Relaxed crystal structures

Al2TeS5 (R-3m), relaxed in r2SCAN+rVV10:
{"group": "R-3m", "cell": {"a": 3.583, "c": 44.826}, "sites": [["Al", "6c", 0, 0, 0.2041], ["Te", "3a", 0, 0, 0], ["S", "3b", 0, 0, 0.5], ["S", "6c", 0, 0, 0.1055], ["S", "6c", 0, 0, 0.3698]]}

Al2TeS5 (P3m1), relaxed in r2SCAN+rVV10:
{"group": "P3m1", "cell": {"a": 3.644, "c": 15.008}, "sites": [["S", "1a", 0, 0, 0], ["Al", "1b", "1/3", "2/3", 0.0725], ["S", "1c", "2/3", "1/3", 0.1708], ["Al", "1c", "2/3", "1/3", 0.3164], ["S", "1a", 0, 0, 0.3795], ["S", "1b", "1/3", "2/3", 0.5839], ["Te", "1a", 0, 0, 0.692], ["S", "1c", "2/3", "1/3", 0.7986]]}

Al2TeS5 (P1), relaxed in r2SCAN+rVV10:
{"group": "P1", "cell": {"a": 6.579, "b": 6.361, "c": 5.915, "alpha": 74.08, "beta": 116.54, "gamma": 120.05}, "sites": [["Al", "1a", 0.2151, 0.5249, 0.4702], ["Al", "1a", 0.7508, 0.4872, 0.5289], ["Te", "1a", 0, 0, 0.02], ["S", "1a", 0.1121, 0.4625, 0.8152], ["S", "1a", 0.3593, 0.2567, 0.5185], ["S", "1a", 0.489, 0.8898, 0.3532], ["S", "1a", 0.831, 0.8799, 0.5781], ["S", "1a", 0.8356, 0.5224, 0.182]]}

Al2TeS5 (P1), relaxed in r2SCAN+rVV10:
{"group": "P1", "cell": {"a": 7.289, "b": 6.073, "c": 30.362, "alpha": 86.68, "beta": 92.61, "gamma": 90.16}, "sites": [["Te", "1a", 0, 0, 0], ["Al", "1a", 0.4986, 0.2533, -0.0027], ["Al", "1a", 0.4976, 0.7389, -0.0024], ["S", "1a", 0.3483, 0.9854, 0.0374], ["S", "1a", 0.67, 0.0055, 0.9628], ["S", "1a", 0.6795, 0.4845, 0.0385], ["S", "1a", 0.341, 0.5077, 0.957], ["Te", "1a", 0.5399, 0.4614, 0.1157], ["Al", "1a", 0.0438, 0.7072, 0.1169], ["Al", "1a", 0.0433, 0.2146, 0.1169], ["S", "1a", 0.8796, 0.4496, 0.1552], ["S", "1a", 0.1989, 0.4727, 0.0773], ["S", "1a", 0.2032, 0.9498, 0.1573], ["S", "1a", 0.8741, 0.9723, 0.0749], ["Te", "1a", 0.0552, 0.926, 0.2382], ["Al", "1a", 0.5545, 0.1775, 0.2378], ["Al", "1a", 0.5543, 0.6748, 0.2379], ["S", "1a", 0.3967, 0.9146, 0.2769], ["S", "1a", 0.7149, 0.9375, 0.1992], ["S", "1a", 0.7262, 0.415, 0.2779], ["S", "1a", 0.3851, 0.4371, 0.1985], ["Te", "1a", 0.5793, 0.3914, 0.3579], ["Al", "1a", 0.0792, 0.6404, 0.3579], ["Al", "1a", 0.0791, 0.1425, 0.358], ["S", "1a", 0.9198, 0.38, 0.3968], ["S", "1a", 0.2387, 0.4029, 0.3192], ["S", "1a", 0.2476, 0.8802, 0.3983], ["S", "1a", 0.9109, 0.9027, 0.3178], ["Te", "1a", 0.1036, 0.857, 0.4774], ["Al", "1a", 0.6042, 0.1082, 0.4781], ["Al", "1a", 0.604, 0.6052, 0.4782], ["S", "1a", 0.4436, 0.8453, 0.5168], ["S", "1a", 0.7618, 0.8682, 0.4392], ["S", "1a", 0.7732, 0.3457, 0.5177], ["S", "1a", 0.4324, 0.3679, 0.4382], ["Te", "1a", 0.6179, 0.3215, 0.6003], ["Al", "1a", 0.1142, 0.5677, 0.599], ["Al", "1a", 0.1139, 0.076, 0.5991], ["S", "1a", -0.0408, 0.3102, 0.6387], ["S", "1a", 0.2787, 0.3332, 0.5608], ["S", "1a", 0.2837, 0.8101, 0.6413], ["S", "1a", 0.9553, 0.8331, 0.5588], ["Te", "1a", 0.1585, 0.7874, 0.7155], ["Al", "1a", 0.6614, 0.0448, 0.7181], ["Al", "1a", 0.6608, 0.53, 0.7184], ["S", "1a", 0.4891, 0.7769, 0.7533], ["S", "1a", 0.8099, 0.7988, 0.6781], ["S", "1a", 0.8239, 0.2765, 0.7573], ["S", "1a", 0.4774, 0.2988, 0.6777], ["S", "1a", 0.8392, 0.7967, 0.8316], ["S", "1a", 0.0916, 0.7522, 0.8634], ["S", "1a", 0.1563, 0.0333, 0.8961], ["S", "1a", 0.2005, 0.272, 0.8468], ["S", "1a", 0.454, 0.2345, 0.822], ["S", "1a", 0.6497, 0.3294, 0.8686], ["S", "1a", 0.6452, 0.6622, 0.8735]]}

Al2TeS5 (Pmc21), relaxed in r2SCAN+rVV10:
{"group": "Pmc2_1", "cell": {"a": 3.719, "b": 9.08, "c": 10.786}, "sites": [["Te", "2a", 0, 0.6815, 0], ["Al", "2b", 0.5, 0.8807, 0.3891], ["Al", "2b", 0.5, 0.6937, 0.7044], ["S", "2b", 0.5, 0.8918, 0.5926], ["S", "2b", 0.5, 0.1517, 0.3886], ["S", "2a", 0, 0.8181, 0.2861], ["S", "2b", 0.5, 0.52, 0.53], ["S", "2a", 0, 0.5725, 0.7874]]}

Al2TeS5 (P1), relaxed in r2SCAN+rVV10:
{"group": "P1", "cell": {"a": 7.632, "b": 7.484, "c": 28.3, "alpha": 96.93, "beta": 90.63, "gamma": 75.43}, "sites": [["Te", "1a", 0, 0, 0], ["Te", "1a", 0.0495, 0.4749, -0.0231], ["S", "1a", 0.8969, 0.2988, 0.0532], ["S", "1a", 0.8989, 0.7995, 0.0523], ["S", "1a", 0.1493, 0.1799, 0.9216], ["S", "1a", 0.149, 0.6759, 0.9245], ["Al", "1a", 0.6324, 0.3486, 0.0183], ["Al", "1a", 0.6326, 0.8532, 0.018], ["Al", "1a", 0.4222, 0.1253, 0.9519], ["Al", "1a", 0.4233, 0.6241, 0.9537], ["S", "1a", 0.4551, 0.1534, 0.0339], ["S", "1a", 0.4602, 0.6528, 0.0352], ["S", "1a", 0.5987, 0.3232, 0.9365], ["S", "1a", 0.5952, 0.8223, 0.9367], ["Te", "1a", 0.1103, 0.3093, 0.1885], ["Te", "1a", 0.0538, 0.8359, 0.2154], ["S", "1a", 0.9545, 0.1347, 0.2679], ["S", "1a", 0.9568, 0.6328, 0.2674], ["S", "1a", 0.2082, 0.5117, 0.1366], ["S", "1a", 0.2089, 1.0102, 0.136], ["Al", "1a", 0.6873, 0.1843, 0.2346], ["Al", "1a", 0.6891, 0.686, 0.2342], ["Al", "1a", 0.4759, 0.4582, 0.1698], ["Al", "1a", 0.4759, 0.9611, 0.1694], ["S", "1a", 0.5146, 0.4883, 0.251], ["S", "1a", 0.5113, 0.9869, 0.251], ["S", "1a", 0.6523, 0.1572, 0.1532], ["S", "1a", 0.65, 0.6572, 0.1528], ["Te", "1a", 0.1667, 0.6435, 0.4044], ["Te", "1a", 0.1105, 1.1699, 0.4312], ["S", "1a", 0.0121, 0.4691, 0.4837], ["S", "1a", 0.0125, 0.9676, 0.4832], ["S", "1a", 0.2661, 0.3447, 0.3519], ["S", "1a", 0.2638, 0.8465, 0.3524], ["Al", "1a", 0.7449, 0.5181, 0.4504], ["Al", "1a", 0.7448, 1.0211, 0.45], ["Al", "1a", 0.5333, 0.295, 0.3853], ["Al", "1a", 0.5314, 0.7933, 0.3857], ["S", "1a", 0.5684, 0.3221, 0.4666], ["S", "1a", 0.5708, 0.8221, 0.4671], ["S", "1a", 0.7093, 0.4924, 0.3689], ["S", "1a", 0.7059, 0.991, 0.3688], ["Te", "1a", 0.1631, 0.0061, 0.6473], ["Te", "1a", 0.2233, 0.4769, 0.6186], ["S", "1a", 0.0627, 0.3015, 0.7008], ["S", "1a", 0.0669, 0.8012, 0.6984], ["S", "1a", 0.323, 0.1785, 0.5666], ["S", "1a", 0.3212, 0.6811, 0.5679], ["Al", "1a", 0.7948, -0.1414, 0.6673], ["Al", "1a", 0.7945, 0.356, 0.6678], ["Al", "1a", 0.5887, 0.1311, 0.6008], ["Al", "1a", 0.5889, 0.6281, 0.6015], ["S", "1a", 0.6165, 0.1589, 0.6825], ["S", "1a", 0.6218, 0.6595, 0.6829], ["S", "1a", 0.763, -0.1726, 0.5853], ["S", "1a", 0.7662, 0.3275, 0.5858], ["S", "1a", 0.8036, 0.4852, 0.8366], ["S", "1a", 0.5802, 0.4951, 0.7947], ["S", "1a", 0.3665, 0.7095, 0.8205], ["S", "1a", -0.0323, 0.6148, 0.8054], ["S", "1a", 0.4811, 0.1078, 0.8223], ["S", "1a", 0.3461, 0.9371, 0.7847], ["S", "1a", 0.9126, 0.8862, 0.8375], ["S", "1a", 0.7414, 0.0442, 0.7939]]}

Al2TeS5 (P1), relaxed in r2SCAN+rVV10:
{"group": "P1", "cell": {"a": 7.316, "b": 6.042, "c": 35.486, "alpha": 90.67, "beta": 85.85, "gamma": 90.03}, "sites": [["Te", "1a", 0, 0, 0], ["Al", "1a", 0.4999, 0.2629, -0.003], ["Al", "1a", 0.5004, 0.749, -0.0031], ["S", "1a", 0.3285, 0.0076, 0.0309], ["S", "1a", 0.686, 0.0045, 0.9665], ["S", "1a", 0.6589, 0.5089, 0.0323], ["S", "1a", 0.3645, 0.5032, 0.9621], ["Te", "1a", 0.4804, 0.5151, 0.0988], ["Al", "1a", 0.9837, 0.2695, 0.0999], ["Al", "1a", 0.9833, 0.7626, 0.0998], ["S", "1a", 0.8002, 0.5183, 0.1325], ["S", "1a", 0.1587, 0.5132, 0.066], ["S", "1a", 0.1241, 0.018, 0.1342], ["S", "1a", 0.8344, 0.0144, 0.0639], ["Te", "1a", 0.9363, 0.0229, 0.2041], ["Al", "1a", 0.436, 0.2739, 0.2033], ["Al", "1a", 0.436, 0.7719, 0.2033], ["S", "1a", 0.2586, 0.0251, 0.2366], ["S", "1a", 0.6162, 0.0207, 0.1704], ["S", "1a", 0.5872, 0.5253, 0.2376], ["S", "1a", 0.2872, 0.5205, 0.1693], ["Te", "1a", 0.4029, 0.53, 0.3061], ["Al", "1a", 0.9035, 0.2804, 0.3064], ["Al", "1a", 0.9036, 0.7796, 0.3064], ["S", "1a", 0.7237, 0.5322, 0.3394], ["S", "1a", 0.0816, 0.5277, 0.2731], ["S", "1a", 0.0512, 0.0324, 0.3406], ["S", "1a", 0.7544, 0.0275, 0.2717], ["Te", "1a", 0.8649, 0.0371, 0.4099], ["Al", "1a", 0.3651, 0.2868, 0.4094], ["Al", "1a", 0.365, 0.7874, 0.4094], ["S", "1a", 0.1867, 0.0393, 0.4426], ["S", "1a", 0.5446, 0.0348, 0.3763], ["S", "1a", 0.514, 0.5395, 0.4439], ["S", "1a", 0.2172, 0.5346, 0.3749], ["Te", "1a", 0.3314, 0.5441, 0.5121], ["Al", "1a", 0.8322, 0.2933, 0.5124], ["Al", "1a", 0.8323, 0.795, 0.5124], ["S", "1a", 0.652, 0.5464, 0.5453], ["S", "1a", 0.0096, 0.5419, 0.4791], ["S", "1a", -0.0189, 0.0465, 0.5462], ["S", "1a", 0.6811, 0.0417, 0.4779], ["Te", "1a", 0.788, 0.0519, 0.6169], ["Al", "1a", 0.2856, 0.2981, 0.6159], ["Al", "1a", 0.2862, 0.804, 0.6159], ["S", "1a", 0.1102, 0.0534, 0.6496], ["S", "1a", 0.4686, 0.0491, 0.5832], ["S", "1a", 0.4358, 0.5531, 0.6513], ["S", "1a", 0.1447, 0.5489, 0.5813], ["Te", "1a", 0.2729, 0.5683, 0.7165], ["Al", "1a", 0.7718, 0.3019, 0.7187], ["Al", "1a", 0.7697, 0.8152, 0.7181], ["S", "1a", 0.58, 0.5614, 0.7485], ["S", "1a", -0.0616, 0.5566, 0.6843], ["S", "1a", -0.0951, 0.0583, 0.7536], ["S", "1a", 0.6107, 0.0578, 0.6833], ["S", "1a", 0.2629, 0.8797, 0.8254], ["S", "1a", 0.3071, 0.821, 0.8806], ["S", "1a", 0.0572, -0.1431, 0.9112], ["S", "1a", 0.9555, 0.5402, 0.9233], ["S", "1a", 0.9062, 0.5719, 0.8045], ["S", "1a", -0.1733, 0.3297, 0.8421], ["S", "1a", 0.1897, 0.5786, 0.8022], ["S", "1a", 0.7369, 0.4929, 0.8914]]}

Al2TeS5 (P1), relaxed in r2SCAN+rVV10:
{"group": "P1", "cell": {"a": 7.11, "b": 6.193, "c": 17.692, "alpha": 98.39, "beta": 88.19, "gamma": 89.41}, "sites": [["S", "1a", 0, 0, 0], ["S", "1a", 0.4994, -0.0003, -0.0009], ["S", "1a", 0.2527, 0.4982, -0.0009], ["S", "1a", 0.7526, 0.5023, 0.0009], ["Al", "1a", -0.0001, 0.36, 0.0642], ["Al", "1a", 0.4954, 0.359, 0.0644], ["Al", "1a", 0.2464, 0.8581, 0.0643], ["Al", "1a", 0.7447, 0.8619, 0.0645], ["S", "1a", -0.011, 0.7289, 0.1482], ["S", "1a", 0.4885, 0.7295, 0.1483], ["S", "1a", 0.2383, 0.2292, 0.1498], ["S", "1a", 0.7378, 0.2283, 0.1476], ["Al", "1a", -0.0224, 0.7826, 0.2734], ["Al", "1a", 0.4776, 0.7838, 0.2735], ["Al", "1a", 0.2262, 0.2841, 0.2756], ["Al", "1a", 0.7255, 0.2806, 0.2728], ["S", "1a", -0.0296, 0.1379, 0.3296], ["S", "1a", 0.4739, 0.1386, 0.3308], ["S", "1a", 0.2242, 0.6422, 0.3301], ["S", "1a", 0.7241, 0.636, 0.3283], ["Te", "1a", 0.8808, 0.0936, 0.6022], ["Te", "1a", 0.3305, 0.6013, 0.5946], ["S", "1a", 0.6646, 0.9281, 0.5093], ["S", "1a", 0.1607, 0.3979, 0.4906], ["S", "1a", 0.6383, 0.6106, 0.5326], ["S", "1a", 0.1617, 0.086, 0.5203], ["Te", "1a", 0.6464, 0.3619, 0.8233], ["Te", "1a", 0.2307, 0.8534, 0.8285], ["S", "1a", 0.5031, 0.1578, 0.7115], ["S", "1a", -0.0031, 0.6809, 0.7456], ["S", "1a", 0.5079, 0.8468, 0.7444], ["S", "1a", -0.0301, 0.3732, 0.7821]]}

Al2TeS5 (P-1), relaxed in r2SCAN+rVV10:
{"group": "P-1", "cell": {"a": 7.087, "b": 6.246, "c": 34.773, "alpha": 90.96, "beta": 97.62, "gamma": 89}, "sites": [["S", "2i", 0.0322, 0.1686, 0.0465], ["S", "2i", 0.5313, 0.1685, 0.0464], ["S", "2i", 0.282, 0.6684, 0.0465], ["S", "2i", 0.7819, 0.6687, 0.0465], ["Al", "2i", 0.0539, 0.5029, 0.0781], ["Al", "2i", 0.5537, 0.5027, 0.0781], ["Al", "2i", 0.3037, 0.0026, 0.0782], ["Al", "2i", 0.8035, 0.0032, 0.078], ["S", "2i", 0.0795, 0.8444, 0.1222], ["S", "2i", 0.5792, 0.8446, 0.1223], ["S", "2i", 0.3291, 0.345, 0.1225], ["S", "2i", 0.8287, 0.3436, 0.122], ["Al", "2i", 0.1171, 0.8536, 0.185], ["Al", "2i", 0.6169, 0.8548, 0.1851], ["Al", "2i", 0.3663, 0.3549, 0.1854], ["Al", "2i", 0.8652, 0.3532, 0.1848], ["S", "2i", 0.1356, 0.1874, 0.2142], ["S", "2i", 0.6369, 0.1884, 0.2145], ["S", "2i", 0.3881, 0.6896, 0.2147], ["S", "2i", 0.8876, 0.6862, 0.2139], ["Te", "2i", 0.0581, 0.0812, 0.3541], ["Te", "2i", 0.5586, 0.5718, 0.3522], ["S", "2i", 0.8339, 0.9219, 0.3044], ["S", "2i", 0.3451, 0.3977, 0.3019], ["S", "2i", 0.8381, 0.603, 0.3201], ["S", "2i", 0.3396, 0.088, 0.3218], ["Te", "2i", 0.9044, 0.3096, 0.4682], ["Te", "2i", 0.4085, 0.8072, 0.4679], ["S", "2i", 0.6953, 0.1301, 0.4168], ["S", "2i", 0.1966, 0.6263, 0.4172], ["S", "2i", 0.7012, 0.8231, 0.4394], ["S", "2i", 0.2007, 0.3222, 0.4409]]}

Al2TeS5 (P1), relaxed in r2SCAN+rVV10:
{"group": "P1", "cell": {"a": 7.103, "b": 6.227, "c": 35.004, "alpha": 91.25, "beta": 102.07, "gamma": 89.14}, "sites": [["S", "1a", 0.032, 0.169, 0.0465], ["S", "1a", 0.5323, 0.1688, 0.0466], ["S", "1a", 0.2824, 0.6691, 0.0465], ["S", "1a", 0.7812, 0.669, 0.0465], ["Al", "1a", 0.0661, 0.5051, 0.0789], ["Al", "1a", 0.5665, 0.5046, 0.0792], ["Al", "1a", 0.3167, 0.0048, 0.0791], ["Al", "1a", 0.8164, 0.0046, 0.0791], ["S", "1a", 0.1083, 0.844, 0.1223], ["S", "1a", 0.6092, 0.8456, 0.123], ["S", "1a", 0.3594, 0.3449, 0.1224], ["S", "1a", 0.8593, 0.3453, 0.1226], ["Al", "1a", 0.1707, 0.8528, 0.186], ["Al", "1a", 0.6723, 0.8551, 0.1869], ["Al", "1a", 0.423, 0.3539, 0.1862], ["Al", "1a", 0.9229, 0.3551, 0.1864], ["S", "1a", 0.2039, 0.1871, 0.2145], ["S", "1a", 0.7047, 0.1915, 0.2156], ["S", "1a", 0.4513, 0.6884, 0.215], ["S", "1a", 0.9536, 0.6897, 0.2155], ["S", "1a", 0.7637, 0.81, 0.7853], ["S", "1a", 0.2618, 0.8089, 0.7848], ["S", "1a", 0.0108, 0.3112, 0.7853], ["S", "1a", 0.5105, 0.3083, 0.7846], ["Al", "1a", 0.7954, 0.1464, 0.8177], ["Al", "1a", 0.2955, 0.1448, 0.8174], ["Al", "1a", 0.0478, 0.6457, 0.8179], ["Al", "1a", 0.5459, 0.6446, 0.8173], ["S", "1a", 0.8379, 0.4853, 0.8611], ["S", "1a", 0.3393, 0.4853, 0.8611], ["S", "1a", 0.0889, 0.9855, 0.8611], ["S", "1a", 0.5884, 0.9855, 0.8609], ["Al", "1a", 0.9013, 0.4941, 0.9249], ["Al", "1a", 0.4019, 0.4943, 0.9248], ["Al", "1a", 0.1521, 0.9942, 0.9249], ["Al", "1a", 0.6517, 0.9944, 0.9247], ["S", "1a", 0.9328, 0.8293, 0.9536], ["S", "1a", 0.4332, 0.8293, 0.9537], ["S", "1a", 0.1828, 0.3295, 0.9536], ["S", "1a", 0.6827, 0.329, 0.9537], ["Te", "1a", -0.0516, 0.0594, 0.3529], ["Te", "1a", 0.4518, 0.5656, 0.355], ["S", "1a", 0.705, 0.8963, 0.3024], ["S", "1a", 0.1976, 0.4195, 0.3051], ["S", "1a", 0.7097, 0.5796, 0.3196], ["S", "1a", 0.2056, 0.0954, 0.3181], ["Te", "1a", 0.8969, 0.2592, 0.4708], ["Te", "1a", 0.3918, 0.7639, 0.4712], ["S", "1a", 0.6547, 0.0892, 0.4197], ["S", "1a", 0.152, 0.5955, 0.4193], ["S", "1a", 0.6688, 0.7785, 0.4405], ["S", "1a", 0.1685, 0.2815, 0.4386], ["Te", "1a", 0.8063, 0.9203, 0.647], ["Te", "1a", 0.3074, 0.434, 0.6493], ["S", "1a", 0.0569, 0.0767, 0.696], ["S", "1a", 0.5407, 0.6107, 0.6999], ["S", "1a", 0.0486, 0.3994, 0.6839], ["S", "1a", 0.5435, 0.9219, 0.6815], ["Te", "1a", 0.1046, 0.6449, 0.5337], ["Te", "1a", 0.6005, 0.1488, 0.5336], ["S", "1a", 0.3119, 0.8436, 0.5872], ["S", "1a", 0.8124, 0.345, 0.5866], ["S", "1a", 0.3166, 0.1391, 0.5611], ["S", "1a", 0.8168, 0.6388, 0.5599]]}

Al2TeS4 (P-1), relaxed in r2SCAN+rVV10:
{"group": "P-1", "cell": {"a": 7.592, "b": 7.45, "c": 6.376, "alpha": 73.03, "beta": 81.16, "gamma": 75.8}, "sites": [["Te", "2i", 0.0311, 0.7578, 0.9372], ["S", "2i", 0.857, 0.4609, 0.3051], ["S", "2i", 0.8571, 0.9581, 0.3046], ["Al", "2i", 0.5979, 0.5619, 0.1504], ["Al", "2i", 0.5979, 0.0642, 0.1496], ["S", "2i", 0.4182, 0.839, 0.2268], ["S", "2i", 0.4155, 0.3393, 0.2269]]}

Al2TeS5 (C2/m), relaxed in r2SCAN+rVV10:
{"group": "C2/m", "cell": {"a": 13.455, "b": 3.633, "c": 14.344, "beta": 100.98}, "sites": [["Al", "2a", 0, 0, 0], ["Al", "2c", 0, 0, 0.5], ["Al", "4i", 0.3604, 0, 0.3482], ["Te", "4i", 0.3607, 0, 0.8042], ["S", "4i", 0.0037, 0, 0.8358], ["S", "4i", 0.1834, 0, 0.5755], ["S", "4i", 0.2849, 0, 0.1927], ["S", "4i", 0.3724, 0, 0.9746], ["S", "4i", 0.4712, 0, 0.6079]]}
